Relaxed structures: Fm-3m NaCl(100) on P4/nmm PrOI(001)

1 cell of NaCl(100) on 1 of PrOI(001), with [01-1] along [100]; the film is strained by +4.6% and +4.6% in the plane and −1.7% along its normal. The learned potential PET-MAD placed the film on the substrate, for up to three pairs of terminations. DFT then relaxed up to 6 Å on each side of the interface, with the rest of the substrate held and the rest of the film rigid, and the same atoms of each slab alone.

The interface (7 Cl, 4 I, 7 Na, 4 O and 4 Pr atoms), relaxed in r2SCAN+rVV10:
26
Lattice="4.1046 0 0 0 4.1046 0 0 0 50.4" pbc="T T F"
I 2.054 4.103 7.687
Pr 0.004 2.047 9.624
O 2.055 2.049 10.831
O 0.004 4.103 10.832
Pr 2.052 0 12.049
I 0 2.052 13.928
I 2.052 0 17.049
Pr 0 2.052 18.928
O 0.001 0 20.108
O 2.053 2.053 20.108
Pr 2.053 0 21.29
I 0.003 2.054 23.146
Cl 2.09 0.028 26.231
Na 0.047 2.084 26.357
Na 2.096 0.031 29.002
Cl 0.044 2.085 29.042
Cl 2.1 0.035 31.769
Na 0.048 2.088 31.769
Na 2.1 0.035 34.497
Cl 0.048 2.088 34.497
Cl 2.1 0.035 37.226
Na 0.048 2.088 37.226
Cl 0.046 2.085 39.949
Na 2.113 0.04 39.98
Na 0.051 2.086 42.642
Cl 2.101 0.031 42.742

The strained slab of Fm-3m NaCl(100) alone (7 Cl and 7 Na atoms), relaxed in r2SCAN+rVV10:
14
Lattice="4.1046 0 0 0 4.1046 0 0 0 30.24" pbc="T T F"
Cl 2.105 0.038 6.874
Na 0.059 2.091 6.974
Na 2.112 0.038 9.627
Cl 0.054 2.093 9.665
Cl 2.107 0.045 12.393
Na 0.055 2.097 12.393
Na 2.107 0.045 15.122
Cl 0.055 2.097 15.122
Cl 2.107 0.045 17.851
Na 0.055 2.097 17.851
Na 2.119 0.05 20.605
Cl 0.053 2.094 20.573
Na 0.058 2.095 23.267
Cl 2.108 0.04 23.367
